Relaxed structures from a DFT study of these cases:
- an O vacancy with added 2 H near the interface of amorphous HfO2 on amorphous InGaZnO4
- an O vacancy near the interface of amorphous HfO2 on amorphous InGaZnO4

They can include metastable forms and reference structures, such as a clean host or a free molecule. Learned potentials proposed many of the starting structures, and made any amorphous part.

A periodic cell (Ga20H2Hf40In20O159Zn20, charge +2), relaxed in r2SCAN:
261
Lattice="11 0 0 0 11 0 0 0 26.3517" pbc="T T T"
O 7.838 1.084 0.078
O 6.045 8.456 0.12
In 1.712 9.354 0.256
O 5.169 0.117 0.482
O 4.399 5.741 0.457
Ga 0.882 4.406 0.71
O 3.44 8.324 0.682
In 9.517 2.205 0.817
Zn 5.202 2.051 0.894
O 10.391 5.655 0.898
O 0.208 8.013 1.138
O 7.679 9.807 1.531
O 7.199 5.522 1.608
Zn 6.986 7.6 1.603
In 4.814 9.616 1.846
In 1.895 1.072 1.881
In 9.723 9.544 1.855
Zn 7.252 0.63 2.019
O 0.816 2.93 2.041
O 1.835 5.434 2.026
O 0.779 10.33 1.957
O 3.634 2.218 2.122
Ga 8.989 5.606 2.222
In 3.65 6.667 2.188
O 8.78 7.499 2.35
O 6.455 2.455 2.398
Ga 0.684 6.87 2.518
O 9.204 3.777 2.639
Zn 6.07 4.318 2.57
O 9.185 1.066 2.687
Zn 2.892 3.847 2.778
O 5.365 7.799 2.811
O 3.265 10.565 2.956
O 2.047 7.913 3.139
O 4.476 4.893 3.385
O 5.918 10.895 3.386
Zn 4.444 1.15 3.594
Zn 8.042 2.544 3.683
O 10.503 6.024 3.685
Ga 1.735 9.692 3.702
In 0.027 3.956 3.761
O 10.216 9.367 3.936
O 1.245 0.674 4.186
In 10.158 0.43 4.535
O 7.689 6.003 4.53
O 1.972 3.906 4.633
In 9.1 7.654 4.561
In 5.793 7.172 4.761
Ga 6.842 10.368 4.857
O 3.687 6.734 4.967
O 7.256 8.639 5.063
O 3.999 2.253 5.193
O 7.001 3.194 5.15
O 8.209 0.587 5.307
O 10.512 2.616 5.274
In 3.825 4.697 5.487
In 1.962 2.007 5.606
O 1.876 9.277 5.555
Ga 7.346 4.812 5.886
Zn 5.628 2.148 6.092
Ga 2.958 7.908 6.133
O 5.923 0.087 6.307
O 5.694 5.556 6.327
H 0.783 10.644 6.324
O 9.87 7.454 6.523
O 10.825 10.657 6.506
O 4.679 8.466 6.732
Zn 0.418 8.555 6.865
Ga 7.75 0.869 7.115
Ga 10.563 3.087 7.061
O 8.409 4.771 7.405
Ga 4.693 10.196 7.413
O 1.063 1.956 7.532
O 3.329 4.289 7.505
O 0.094 4.753 7.543
O 1.875 7.275 7.466
H 3.302 10.912 7.454
Ga 9.743 6.049 7.647
Zn 5.502 6.972 7.712
O 6.515 2.141 7.788
O 9.237 2.058 7.808
Zn 1.836 5.467 8.145
O 8.448 10.521 8.139
In 10.396 0.302 8.509
O 7.158 7.193 8.669
O 0.459 9.413 8.816
In 7.853 3.334 8.97
O 5.625 10.297 8.993
Zn 2.095 2.08 9.129
Ga 4.415 4.282 9.084
O 4.527 6.185 9.195
In 7.418 9.135 9.244
O 10.104 6.65 9.396
Zn 5.567 1.229 9.473
O 3.993 2.504 9.496
Ga 2.017 9.526 9.925
O 6.168 4.327 9.956
O 3.63 8.681 9.961
Ga 10.615 8.304 10.089
O 2.16 0.282 10.239
O 2.212 5.433 10.151
O 7.228 1.8 10.33
O 10.149 0.912 10.441
In 6.367 6.459 10.534
Ga 3.283 6.903 10.477
O 9.014 3.883 10.625
O 9.091 9.119 10.672
Ga 9.607 5.602 10.844
O 1.449 2.628 10.904
O 1.247 8.133 11
O 6.401 8.656 11.076
Ga 4.858 9.723 11.085
O 5.056 0.539 11.324
In 8.393 0.487 11.406
Zn 0.698 0.7 11.631
In 3.442 1.767 11.575
Ga 1.696 4.312 11.628
O 8.163 6.378 11.649
Zn 6.748 3.165 11.732
O 4.598 6.614 11.841
O 10.983 5.11 11.929
O 3.535 3.855 12.03
In 9.772 3.175 12.522
In 8.501 8.39 12.641
O 0.259 10 12.592
O 4.078 9.292 12.729
O 7.937 2.059 12.916
Ga 4.485 5.112 12.877
Ga 0.996 8.362 12.995
O 6.196 4.41 13.12
O 8.022 10.425 13.101
O 10.795 1.577 13.243
O 2.624 0.968 13.299
O 10.355 7.452 13.298
O 1.968 6.731 13.392
Zn 5.42 8.161 13.439
O 1.273 3.911 13.574
Zn 7.709 5.714 13.717
O 7.109 7.53 13.853
O 9.38 4.589 13.999
Zn 10.307 10.728 14.026
Hf 0.233 5.692 14.107
Zn 3.267 10.278 14.155
Hf 1.478 2.123 14.486
Hf 7.439 0.933 14.677
O 4.247 5.493 14.673
O 1.797 8.849 14.75
O 5.674 2.235 15.098
Hf 2.961 7.131 15.237
O 4.676 8.206 15.296
Hf 5.634 4.209 15.433
O 9.002 10.876 15.442
O 0.699 0.327 15.54
O 8.472 2.353 15.727
O 7.321 5.158 15.665
O 6.092 10.807 15.741
O 2.931 2.627 15.841
O 1.645 5.647 15.799
O 0.141 2.812 15.922
O 10.204 6.015 15.885
O 3.353 10.712 16.042
Hf 9.182 4.275 16.205
Hf 4.533 1.232 16.538
Hf 10.043 1.183 16.604
Hf 1.299 9.728 16.73
Hf 5.824 9.011 16.757
O 7.519 8.059 16.924
O 2.393 7.842 17.118
O 10.794 8.259 17.138
O 5.36 4.286 17.356
Hf 0.596 6.41 17.431
Hf 1.775 3.358 17.476
O 10.882 4.345 17.644
O 10.489 10.61 17.848
O 5.081 7.395 17.902
O 5.858 1.47 18.042
O 8.304 4.641 17.967
Hf 9.037 8.769 18.142
Hf 6.745 6.112 18.17
O 9.338 2.01 18.31
O 3.467 2.267 18.263
O 2.264 10.264 18.348
O 2.113 5.148 18.541
O 5.106 9.921 18.503
O 1.023 1.976 18.636
O 7.972 10.423 18.583
Hf 3.55 8.498 19
Hf 5.206 3.209 19.157
O 8.113 7.199 19.2
Hf 9.835 3.817 19.315
O 10.598 6.123 19.318
Hf 9.658 0.452 19.649
Hf 6.312 0.254 19.744
Hf 2.556 0.845 19.677
O 5.846 5.291 19.717
O 1.673 7.776 19.679
O 9.981 8.894 19.992
O 6.842 2.506 20.154
O 4.556 1.281 20.372
Hf 1.398 5.772 20.367
O 0.5 0.18 20.619
O 8.644 4.813 20.557
O 4.271 7.604 20.649
O 2.993 9.929 20.609
O 0.443 4.036 20.725
O 9.681 2.234 20.772
O 4.151 3.838 20.788
O 8.108 0.193 20.941
Hf 9.276 6.739 20.903
Hf 0.808 9.125 21.025
O 2.267 1.996 21.381
O 5.982 9.935 21.442
Hf 4.684 5.727 21.581
Hf 7.533 3.55 21.711
O 0.183 7.037 21.751
Hf 0.381 2.243 21.866
O 7.896 7.854 21.852
O 2.562 5.944 21.986
Hf 4.185 9.233 22.236
Hf 4.117 2.344 22.313
O 6.524 5.213 22.29
Hf 7.894 9.8 22.398
O 2.08 8.705 22.604
O 10.058 9.565 22.588
O 4.023 0.237 22.834
O 6.156 2.424 22.863
O 8.983 5.695 22.875
O 5.093 7.406 23.082
O 4.155 4.299 23.21
O 8.697 2.931 23.253
Hf 1.551 6.975 23.44
O 0.607 0.836 23.471
O 0.409 3.412 23.519
Hf 7.255 6.748 23.533
O 8.509 0.14 24.039
O 7.25 8.777 24.124
O 3.25 2.129 24.304
Hf 9.716 4.435 24.313
Hf 10.403 10.431 24.368
O 3.955 9.277 24.501
O 6.11 0.32 24.573
Hf 7.289 2.015 24.557
O 0.116 6.035 24.605
O 2.971 6.362 24.715
Hf 4.114 0.245 24.851
O 5.887 5.871 24.871
O 0.621 8.654 24.901
Hf 1.214 2.095 25.003
Hf 4.021 4.392 25.171
O 8.487 6.363 25.274
Hf 4.593 7.457 25.304
O 8.29 3.592 25.631
O 5.598 3.1 25.681
Hf 7.281 10.04 25.78
O 10.777 3.389 25.934
Hf 10.167 7.288 25.855
O 9.309 9.263 25.904
O 10.797 0.839 25.956
O 2.282 3.73 26.032
O 2.376 0.395 26.13
Zn 6.979 4.931 26.141

A periodic cell (Ga20H2Hf40In20O159Zn20, charge +2), relaxed in r2SCAN:
261
Lattice="11 0 0 0 11 0 0 0 26.3517" pbc="T T T"
O 7.851 1.111 0.12
O 6.059 8.412 0.107
In 1.732 9.326 0.191
O 5.17 0.098 0.48
O 4.372 5.74 0.454
Ga 0.87 4.34 0.688
O 3.436 8.296 0.713
Zn 5.199 2.027 0.895
In 9.592 2.133 0.895
O 10.395 5.613 0.928
O 0.204 7.981 1.119
Zn 6.995 7.471 1.559
O 7.593 9.795 1.56
O 7.2 5.411 1.658
In 4.95 9.539 1.787
In 9.688 9.563 1.84
In 1.881 1.042 1.942
O 0.792 10.276 1.863
O 0.705 2.828 1.961
O 1.842 5.343 1.979
Zn 7.289 0.63 2.078
O 3.62 2.164 2.144
Ga 8.991 5.49 2.249
In 3.612 6.627 2.213
O 8.78 7.458 2.34
Ga 0.603 6.721 2.43
O 6.365 2.339 2.555
O 9.157 3.617 2.643
O 9.263 0.819 2.663
Zn 2.926 3.809 2.848
O 5.379 7.715 2.779
Zn 6.218 4.264 2.858
O 3.209 10.264 2.901
O 1.908 7.745 3.208
O 5.776 10.832 3.45
O 4.515 4.837 3.475
Zn 4.801 1.565 3.619
O 10.43 5.883 3.643
Ga 1.449 9.511 3.596
H 3.664 10.456 3.732
In 0.092 3.82 3.769
O 10.402 9.268 3.928
Zn 8.196 2.458 3.964
O 1.215 0.637 4.054
O 7.661 5.926 4.526
In 9.123 7.569 4.526
In 10.191 0.356 4.61
O 1.983 3.948 4.571
In 5.809 7.119 4.732
O 3.705 6.793 4.944
Ga 6.802 10.337 4.867
O 7.285 8.613 5
O 6.805 3.214 5.12
O 8.168 0.623 5.235
O 10.183 2.615 5.184
O 3.846 1.836 5.311
O 2.208 9.528 5.403
In 3.645 4.757 5.537
Ga 7.269 4.785 5.93
In 2.09 0.695 5.955
Ga 2.978 7.992 6.08
Zn 5.448 2.144 6.21
O 5.641 5.579 6.345
O 5.986 0.047 6.38
O 9.903 7.484 6.478
O 0.021 10.7 6.48
O 4.672 8.482 6.791
Zn 0.372 8.763 6.841
Ga 10.687 3.029 6.922
Ga 7.761 0.913 7.092
O 1.777 7.376 7.302
O 8.37 4.84 7.408
O 1.105 1.898 7.515
O 0.112 4.729 7.457
Ga 4.776 10.17 7.485
H 3.351 10.943 7.496
O 3.307 4.419 7.575
Ga 9.785 6.047 7.573
O 9.265 2.105 7.741
Zn 5.521 6.975 7.725
O 6.526 2.19 7.766
Zn 1.79 5.589 8.133
O 8.469 10.546 8.091
In 10.439 0.344 8.425
O 7.159 7.259 8.683
O 0.5 9.459 8.848
In 7.91 3.37 8.944
Zn 2.085 2.223 9.108
Ga 4.419 4.367 9.123
O 5.646 10.367 9.068
O 4.544 6.263 9.251
O 10.158 6.651 9.341
In 7.47 9.187 9.261
Zn 5.582 1.32 9.498
O 4.001 2.574 9.485
O 6.196 4.376 9.954
O 3.644 8.762 9.971
Ga 2.027 9.606 9.99
O 2.195 5.534 10.137
Ga 10.659 8.305 10.059
O 2.195 0.366 10.255
O 7.267 1.853 10.3
O 10.168 0.923 10.378
In 6.377 6.521 10.548
Ga 3.28 6.989 10.518
O 9.039 3.918 10.621
O 9.139 9.11 10.661
Ga 9.615 5.644 10.809
O 1.438 2.717 10.882
O 1.283 8.159 11.013
O 6.433 8.723 11.095
Ga 4.896 9.81 11.09
O 5.079 0.635 11.351
In 8.435 0.558 11.39
Zn 0.691 0.761 11.594
In 3.433 1.833 11.566
Ga 1.688 4.396 11.615
O 8.183 6.418 11.637
Zn 6.772 3.23 11.707
O 10.98 5.19 11.93
O 4.605 6.687 11.876
O 3.53 3.939 11.993
In 9.785 3.24 12.53
In 8.511 8.431 12.626
O 0.305 10.052 12.58
O 4.098 9.367 12.723
O 7.945 2.114 12.9
Ga 4.489 5.161 12.882
Ga 1.007 8.405 13.005
O 6.2 4.456 13.12
O 8.059 10.476 13.071
O 10.796 1.614 13.211
O 2.641 1.036 13.304
O 10.363 7.514 13.333
O 1.976 6.766 13.396
Zn 5.42 8.203 13.427
O 1.255 3.953 13.563
Zn 7.711 5.762 13.732
O 7.118 7.576 13.842
O 9.377 4.638 14.007
Zn 10.311 10.764 13.999
Hf 0.229 5.743 14.117
Zn 3.271 10.334 14.149
Hf 1.47 2.164 14.48
Hf 7.437 0.965 14.656
O 4.244 5.513 14.682
O 1.813 8.884 14.753
O 5.671 2.261 15.085
Hf 2.969 7.16 15.241
O 4.685 8.232 15.288
Hf 5.64 4.234 15.428
O 9.001 10.904 15.416
O 0.699 0.357 15.529
O 8.462 2.379 15.715
O 7.32 5.193 15.68
O 6.099 10.833 15.732
O 2.918 2.656 15.843
O 1.64 5.683 15.796
O 0.12 2.838 15.913
O 10.2 6.04 15.902
O 3.356 10.746 16.041
Hf 9.187 4.295 16.21
Hf 4.536 1.262 16.533
Hf 10.034 1.199 16.59
Hf 1.3 9.755 16.724
Hf 5.832 9.034 16.752
O 7.521 8.071 16.917
O 2.4 7.865 17.12
O 10.803 8.278 17.137
O 5.36 4.287 17.351
Hf 0.601 6.431 17.439
Hf 1.774 3.369 17.483
O 10.886 4.357 17.65
O 10.487 10.625 17.832
O 5.083 7.406 17.891
O 5.858 1.478 18.043
O 8.304 4.646 17.972
Hf 9.037 8.774 18.136
Hf 6.741 6.12 18.16
O 9.332 2.018 18.299
O 3.469 2.279 18.265
O 2.268 10.272 18.346
O 2.116 5.16 18.544
O 5.108 9.925 18.505
O 1.025 1.98 18.634
O 7.97 10.426 18.573
Hf 3.55 8.504 18.996
Hf 5.209 3.217 19.158
O 8.107 7.206 19.197
Hf 9.831 3.819 19.313
O 10.59 6.133 19.32
Hf 9.657 0.455 19.639
Hf 6.309 0.254 19.743
Hf 2.557 0.849 19.675
O 5.842 5.297 19.71
O 1.667 7.78 19.675
O 9.977 8.903 19.986
O 6.84 2.516 20.163
O 4.558 1.281 20.374
Hf 1.389 5.775 20.368
O 0.501 0.178 20.61
O 8.647 4.815 20.567
O 4.266 7.603 20.65
O 2.989 9.928 20.61
O 0.442 4.037 20.721
O 9.692 2.229 20.751
O 4.156 3.838 20.792
O 8.104 0.192 20.934
Hf 9.259 6.743 20.905
Hf 0.804 9.129 21.021
O 2.269 1.993 21.384
O 5.976 9.931 21.437
Hf 4.676 5.728 21.583
Hf 7.524 3.561 21.719
O 0.167 7.034 21.752
Hf 0.379 2.24 21.861
O 7.88 7.85 21.862
O 2.552 5.944 21.986
Hf 4.174 9.225 22.239
Hf 4.12 2.338 22.315
O 6.511 5.223 22.295
Hf 7.883 9.797 22.392
O 2.072 8.696 22.602
O 10.039 9.569 22.579
O 4.032 0.222 22.838
O 6.162 2.435 22.886
O 8.957 5.695 22.898
O 5.077 7.41 23.097
O 8.729 2.896 23.213
O 4.145 4.292 23.212
Hf 1.524 6.966 23.437
O 0.603 0.817 23.459
O 0.421 3.4 23.514
Hf 7.239 6.749 23.562
O 8.501 0.148 24.054
O 7.25 8.794 24.129
O 3.254 2.114 24.296
Hf 9.709 4.411 24.298
Hf 10.393 10.427 24.364
Hf 7.327 2.008 24.55
O 3.919 9.269 24.535
O 6.109 0.333 24.591
O 0.093 6.024 24.616
O 2.941 6.345 24.712
Hf 4.11 0.241 24.856
O 5.865 5.858 24.88
O 0.588 8.641 24.875
Hf 1.209 2.066 24.998
Hf 3.998 4.377 25.171
O 8.447 6.408 25.315
Hf 4.559 7.429 25.318
O 8.242 3.629 25.551
O 5.579 3.109 25.726
Hf 7.269 10.049 25.788
O 10.806 0.804 25.94
O 10.736 3.354 25.91
Hf 10.144 7.282 25.86
O 9.296 9.284 25.942
O 2.266 3.689 26.01
O 2.389 0.394 26.143
Zn 6.888 4.863 26.181

A periodic cell (Ga20H2Hf40In20O159Zn20), relaxed in r2SCAN:
261
Lattice="11 0 0 0 11 0 0 0 26.3517" pbc="T T T"
O 7.862 1.048 0.055
O 6.04 8.4 0.088
In 1.735 9.315 0.171
O 5.171 0.085 0.448
O 4.386 5.698 0.402
Ga 0.864 4.351 0.714
O 3.422 8.253 0.665
In 9.531 2.16 0.882
O 10.371 5.6 0.887
Zn 5.247 2.027 0.951
O 0.246 7.953 1.117
O 7.606 9.768 1.523
Zn 6.982 7.515 1.581
O 7.185 5.439 1.671
In 1.892 1.064 1.843
In 4.831 9.562 1.799
In 9.677 9.556 1.834
O 0.716 10.324 1.751
O 0.743 2.846 1.966
O 1.849 5.383 1.993
Zn 7.257 0.578 2.082
O 3.658 2.184 2.148
Ga 8.992 5.509 2.241
In 3.647 6.593 2.163
O 8.792 7.469 2.309
O 6.576 2.39 2.362
Ga 0.662 6.782 2.498
O 9.217 3.651 2.626
O 9.237 0.848 2.66
O 5.346 7.743 2.764
O 3.186 10.455 2.809
Zn 2.964 3.797 2.898
Zn 6.203 4.2 2.868
O 1.962 7.857 3.219
O 4.535 4.915 3.447
Ga 1.486 9.646 3.438
O 5.834 10.815 3.417
Zn 4.299 1.009 3.627
O 10.462 5.925 3.645
Zn 8.153 2.418 3.816
In 0.092 3.825 3.79
O 10.415 9.27 3.903
O 1.187 0.559 4.035
O 7.696 5.896 4.488
In 9.13 7.571 4.524
In 10.168 0.335 4.624
O 1.998 3.925 4.592
In 5.809 7.04 4.681
H 3.378 9.768 4.738
Ga 6.796 10.298 4.88
O 6.808 3.189 5.027
O 3.696 6.774 5.021
O 7.263 8.565 4.98
O 10.238 2.57 5.204
O 8.164 0.567 5.26
O 3.777 1.746 5.345
O 2.627 9.61 5.341
In 3.669 4.721 5.577
Ga 7.3 4.732 5.876
In 2.002 0.816 5.981
Zn 5.473 2.113 6.075
Ga 3.044 7.94 6.217
O 5.68 5.537 6.334
O 5.948 0.009 6.375
O 9.831 7.497 6.518
O 0.154 10.637 6.485
Ga 10.63 3.071 6.945
O 4.708 8.446 6.913
Zn 0.26 8.729 6.975
Ga 7.744 0.893 7.101
O 1.735 7.448 7.348
O 8.352 4.806 7.393
O 0.072 4.772 7.481
Ga 4.765 10.164 7.549
O 1.033 1.924 7.593
O 3.263 4.453 7.627
Ga 9.707 6.064 7.62
H 3.35 10.88 7.649
O 6.489 2.174 7.73
Zn 5.634 6.919 7.72
O 9.235 2.097 7.752
O 8.507 10.522 8.074
Zn 1.74 5.604 8.161
In 10.451 0.379 8.444
O 7.252 7.215 8.718
In 7.868 3.37 8.937
O 0.481 9.485 8.922
Zn 2.071 2.276 9.138
O 5.7 10.365 9.109
Ga 4.394 4.385 9.152
O 4.58 6.291 9.263
In 7.506 9.169 9.265
O 10.176 6.667 9.379
Zn 5.565 1.333 9.474
O 3.983 2.58 9.516
O 6.17 4.372 10.005
O 3.655 8.785 9.987
Ga 2.035 9.622 10.024
Ga 10.664 8.314 10.132
O 2.226 5.54 10.166
O 2.189 0.379 10.313
O 7.243 1.863 10.299
O 10.128 0.947 10.414
Ga 3.309 7.006 10.522
O 9.034 3.922 10.615
In 6.395 6.51 10.569
O 9.137 9.12 10.718
Ga 9.619 5.64 10.822
O 1.419 2.727 10.926
O 1.31 8.164 11.056
O 6.448 8.704 11.117
Ga 4.929 9.822 11.086
In 8.371 0.523 11.376
O 5.101 0.646 11.367
Zn 0.658 0.769 11.6
In 3.434 1.819 11.579
Ga 1.697 4.407 11.639
Zn 6.73 3.212 11.715
O 8.193 6.401 11.687
O 4.612 6.693 11.907
O 3.534 3.929 12.023
O 10.983 5.191 11.952
In 9.758 3.214 12.502
O 0.316 10.061 12.609
In 8.504 8.424 12.66
O 4.117 9.38 12.725
O 7.916 2.101 12.91
Ga 4.488 5.16 12.896
Ga 1.015 8.41 13.028
O 8.069 10.477 13.112
O 10.793 1.625 13.249
O 6.195 4.446 13.156
O 2.67 1.044 13.344
O 1.978 6.763 13.428
O 10.373 7.519 13.365
Zn 5.42 8.187 13.412
O 1.28 3.965 13.591
Zn 7.719 5.752 13.727
O 7.112 7.568 13.878
O 9.384 4.613 14.015
Zn 10.281 10.768 13.995
Hf 0.227 5.735 14.122
Zn 3.288 10.33 14.154
Hf 1.469 2.17 14.477
Hf 7.44 0.961 14.665
O 4.242 5.506 14.703
O 1.824 8.885 14.771
O 5.673 2.256 15.094
Hf 2.97 7.147 15.255
O 4.678 8.229 15.285
Hf 5.651 4.23 15.421
O 9.003 10.901 15.445
O 0.704 0.358 15.547
O 8.469 2.376 15.725
O 7.324 5.199 15.693
O 6.097 10.829 15.736
O 1.64 5.669 15.819
O 2.92 2.654 15.856
O 0.131 2.84 15.93
O 10.198 6.039 15.908
O 3.368 10.735 16.055
Hf 9.191 4.291 16.206
Hf 4.529 1.266 16.535
Hf 10.045 1.198 16.6
Hf 5.82 9.032 16.745
Hf 1.3 9.755 16.722
O 7.512 8.073 16.915
O 2.396 7.861 17.132
O 10.798 8.28 17.131
O 5.363 4.28 17.348
Hf 0.596 6.433 17.444
Hf 1.772 3.374 17.48
O 10.882 4.358 17.657
O 10.485 10.623 17.841
O 5.077 7.401 17.885
O 5.855 1.474 18.043
O 8.301 4.634 17.969
Hf 6.74 6.117 18.145
Hf 9.032 8.776 18.13
O 9.328 2.007 18.311
O 3.467 2.282 18.271
O 2.265 10.274 18.346
O 2.114 5.164 18.548
O 5.107 9.918 18.508
O 1.021 1.98 18.627
O 7.964 10.425 18.572
Hf 3.541 8.505 18.998
Hf 5.214 3.219 19.156
O 8.109 7.2 19.185
Hf 9.822 3.807 19.31
O 10.584 6.141 19.315
Hf 9.652 0.443 19.647
Hf 6.304 0.25 19.744
Hf 2.553 0.851 19.675
O 5.836 5.303 19.696
O 1.657 7.784 19.677
O 9.97 8.922 19.974
O 6.842 2.514 20.16
O 4.556 1.277 20.37
Hf 1.384 5.779 20.369
O 8.629 4.803 20.544
O 0.501 0.181 20.603
O 4.26 7.602 20.643
O 2.988 9.931 20.608
O 0.432 4.04 20.708
O 9.675 2.227 20.771
O 4.151 3.839 20.779
O 8.096 0.187 20.931
Hf 9.257 6.719 20.9
Hf 0.787 9.133 21.031
O 2.264 2.004 21.372
O 5.974 9.923 21.435
Hf 4.675 5.726 21.577
Hf 7.537 3.543 21.73
O 0.161 7.03 21.745
O 7.888 7.836 21.845
Hf 0.375 2.247 21.864
O 2.549 5.941 21.977
Hf 4.169 9.226 22.241
Hf 4.12 2.341 22.307
O 6.514 5.208 22.274
Hf 7.887 9.784 22.388
O 2.071 8.692 22.595
O 10.061 9.56 22.555
O 4.017 0.227 22.825
O 6.155 2.422 22.863
O 8.964 5.663 22.862
O 5.078 7.394 23.08
O 4.15 4.296 23.193
O 8.703 2.906 23.261
O 0.6 0.819 23.433
Hf 1.521 6.964 23.442
O 0.4 3.409 23.505
Hf 7.256 6.726 23.549
O 8.505 0.117 24.008
O 7.257 8.761 24.111
O 3.254 2.134 24.279
Hf 9.68 4.429 24.349
Hf 10.386 10.425 24.358
O 6.112 0.303 24.548
O 3.938 9.268 24.508
Hf 7.298 1.999 24.572
O 0.095 6.021 24.604
O 2.945 6.337 24.688
Hf 4.115 0.248 24.846
O 5.896 5.841 24.859
O 0.593 8.624 24.86
Hf 1.185 2.079 24.981
Hf 3.992 4.34 25.158
O 8.486 6.345 25.264
Hf 4.58 7.411 25.289
O 8.229 3.603 25.615
O 5.568 3.058 25.689
Hf 7.257 10.026 25.777
O 10.775 0.826 25.892
O 10.737 3.355 25.91
Hf 10.156 7.268 25.874
O 9.298 9.252 25.909
O 2.25 3.694 26.002
O 2.369 0.393 26.079
Zn 6.859 4.853 26.223
